Relaxed point defects in Ni2ZrGa (Fm-3m)

Each is one defect in a periodic cell, named by the atoms that it adds and removes. Nearby atoms may have rearranged, and its site needn't be the most stable one. Unless it was free, the lattice is the bulk crystal's, which may come from another functional.

One Ni vacancy (Ga16Ni31Zr16), relaxed in r2SCAN:
63
Lattice="-6.0627 6.0627 -6.0627 6.0627 6.0627 -6.0627 6.0627 -6.0627 -6.0627" pbc="T T T"
Zr 6.046 3.035 -15.14
Zr 3.035 6.046 -15.14
Ga 6.004 6.004 -15.098
Ni 4.522 1.583 -13.616
Ni 1.583 4.522 -13.616
Ni 4.439 4.439 -13.533
Ga 9.093 0.003 -12.122
Ga 6.064 3.028 -12.122
Zr 6.046 6.046 -12.13
Ga 3.028 6.064 -12.122
Ga 0.003 9.093 -12.122
Zr 0.115 0.115 -12.01
Zr 2.916 2.916 -12.01
Ni 4.522 4.522 -10.677
Ni 4.595 1.516 -10.61
Ni 7.578 1.516 -10.61
Ni 10.562 1.516 -10.61
Ni 1.516 4.595 -10.61
Ni 1.516 7.578 -10.61
Ni 1.516 10.562 -10.61
Ni 4.522 -1.491 -10.543
Ni -1.491 4.522 -10.543
Zr 2.916 0.115 -9.209
Zr 0.115 2.916 -9.209
Zr 6.046 -3.015 -9.09
Ga 6.064 0.003 -9.097
Zr 6.059 3.048 -9.077
Ga 9.093 3.028 -9.097
Zr -3.015 6.046 -9.09
Ga 0.003 6.064 -9.097
Zr 3.048 6.059 -9.077
Ga 3.028 9.093 -9.097
Ga 3.091 3.091 -9.035
Ni 4.439 -1.407 -7.687
Ni -1.407 4.439 -7.687
Ni 1.583 -1.491 -7.603
Ni 4.522 1.449 -7.603
Ni 7.578 1.516 -7.578
Ni -1.491 1.583 -7.603
Ni 1.449 4.522 -7.603
Ni 7.511 4.572 -7.554
Ni 4.572 7.511 -7.554
Ni 1.516 7.578 -7.578
Ni 1.516 1.516 -7.531
Ni 4.655 4.655 -7.47
Zr 3.035 -3.015 -6.08
Ga 6.004 -2.972 -6.122
Ga 3.028 0.003 -6.061
Zr 6.046 -0.004 -6.08
Zr -3.015 3.035 -6.08
Ga 0.003 3.028 -6.061
Zr 3.048 3.048 -6.067
Ga -2.972 6.004 -6.122
Zr -0.004 6.046 -6.08
Ni 4.572 4.572 -4.614
Ni 1.516 -1.516 -4.547
Ni -1.516 1.516 -4.547
Ni 1.516 1.516 -4.547
Ni 4.547 1.516 -4.547
Ni 1.516 4.547 -4.547
Ga 0.003 0.003 -3.033
Ga 3.028 3.028 -3.033
Ni 1.516 1.516 -1.563

One Zr vacancy (Ga16Ni32Zr15), relaxed in r2SCAN:
63
Lattice="-6.0627 6.0627 -6.0627 6.0627 6.0627 -6.0627 6.0627 -6.0627 -6.0627" pbc="T T T"
Ni 4.534 4.534 -13.64
Zr 2.906 2.906 -12.335
Ga 6.063 3.031 -12.124
Ga 3.031 6.063 -12.124
Ni 4.402 4.402 -10.786
Ni 1.46 1.46 -10.665
Ni 4.547 1.529 -10.596
Ni 1.529 4.547 -10.596
Ni 7.401 1.661 -10.463
Ni 1.661 7.401 -10.463
Zr 2.906 -0.211 -9.219
Zr 9.22 0.211 -9.219
Zr -0.211 2.906 -9.219
Ga 2.887 2.887 -9.238
Zr 0.211 9.22 -9.219
Ga 6.063 0 -9.093
Ga 0 6.063 -9.093
Ga 0 0 -9.013
Zr 5.852 3.157 -8.968
Zr 3.157 5.852 -8.968
Ni 7.724 -1.338 -7.723
Ni 4.402 1.338 -7.723
Ni 1.338 4.402 -7.723
Ni -1.338 7.724 -7.723
Ni 4.534 -1.516 -7.59
Ni 1.529 1.529 -7.577
Ni 7.591 1.516 -7.59
Ni -1.516 4.534 -7.59
Ni 1.516 7.591 -7.59
Ni 1.661 -1.661 -7.4
Ni -1.661 1.661 -7.4
Ni 5.138 5.138 -6.987
Zr 3.157 3.157 -6.272
Ga 6.063 -2.951 -6.062
Zr 0 0 -6.062
Ga 3.031 0 -6.062
Zr 6.063 0 -6.062
Ga 0 3.031 -6.062
Ga 6.063 2.951 -6.062
Ga -2.951 6.063 -6.062
Zr 0 6.063 -6.062
Ga 2.951 6.063 -6.062
Zr 3.157 -3.157 -5.851
Zr -3.157 3.157 -5.851
Ni 5.138 -5.138 -5.137
Ni -5.138 5.138 -5.137
Ni 1.661 1.661 -4.723
Ni 4.603 4.603 -4.602
Ni 1.529 -1.528 -4.546
Ni -1.529 1.529 -4.546
Ni 4.534 1.516 -4.533
Ni 1.516 4.534 -4.533
Ni 4.402 -1.338 -4.401
Ni -1.338 4.402 -4.401
Ga 3.176 3.176 -3.175
Ga 0 0 -3.111
Ga 2.887 -2.887 -2.886
Zr 2.906 0.211 -2.905
Ga -2.887 2.887 -2.886
Zr 0.211 2.906 -2.905
Ni 1.46 -1.459 -1.459
Ni -1.459 1.46 -1.459
Ni 0.925 0.925 -0.924

One Ga vacancy (Ga15Ni32Zr16), relaxed in r2SCAN:
63
Lattice="-6.0627 6.0627 -6.0627 6.0627 6.0627 -6.0627 6.0627 -6.0627 -6.0627" pbc="T T T"
Zr 6.05 3.016 -15.133
Ga 5.984 5.984 -15.092
Zr 3.016 6.05 -15.133
Ni 1.566 1.566 -13.671
Ni 4.463 1.607 -13.577
Ni 1.607 4.463 -13.577
Ni 4.412 4.412 -13.524
Ga 9.104 0.035 -12.09
Ga 6.077 3.024 -12.145
Zr 6.044 6.045 -12.128
Ga 3.024 6.077 -12.145
Ga 0.035 9.104 -12.09
Zr 0.158 0.159 -11.966
Zr 2.911 2.911 -11.887
Ni 4.639 1.472 -10.652
Ni 1.472 4.639 -10.652
Ni 4.553 4.553 -10.72
Ni 1.566 -1.546 -10.559
Ni -1.546 1.566 -10.559
Ni 7.528 1.567 -10.557
Ni 7.52 4.511 -10.564
Ni 1.567 7.528 -10.557
Ni 4.511 7.52 -10.564
Ni 4.463 -1.452 -10.518
Ni -1.452 4.463 -10.518
Zr 2.911 0.238 -9.214
Zr 0.238 2.911 -9.214
Zr 6.05 -3.008 -9.109
Ga 6.077 -0.02 -9.1
Ga 9.059 3.037 -9.088
Zr 5.911 3.074 -9.051
Zr 3.074 5.911 -9.051
Zr -3.008 6.05 -9.109
Ga -0.02 6.077 -9.1
Ga 3.037 9.059 -9.088
Ni 3.09 3.09 -9.035
Ni 1.607 -1.452 -7.662
Ni 4.412 -1.399 -7.713
Ni -1.452 1.607 -7.662
Ni -1.399 4.412 -7.713
Ni 4.553 1.405 -7.572
Ni 7.52 1.561 -7.614
Ni 7.521 4.547 -7.578
Ni 1.405 4.553 -7.572
Ni 1.561 7.52 -7.614
Ni 4.547 7.521 -7.578
Ni 1.472 1.472 -7.486
Ni 4.78 4.78 -7.345
Zr 3.074 3.074 -6.214
Zr 3.016 -3.008 -6.075
Ga 5.984 -2.967 -6.141
Zr 6.044 -0.003 -6.08
Zr -3.008 3.016 -6.075
Ga -2.967 5.984 -6.141
Zr -0.003 6.045 -6.08
Ga 3.024 -0.02 -6.047
Ga -0.02 3.024 -6.047
Ni 1.567 1.567 -4.597
Ni 4.511 1.561 -4.604
Ni 1.561 4.511 -4.604
Ni 4.547 4.547 -4.604
Ga 3.037 3.037 -3.066
Ga 0.035 0.035 -3.021
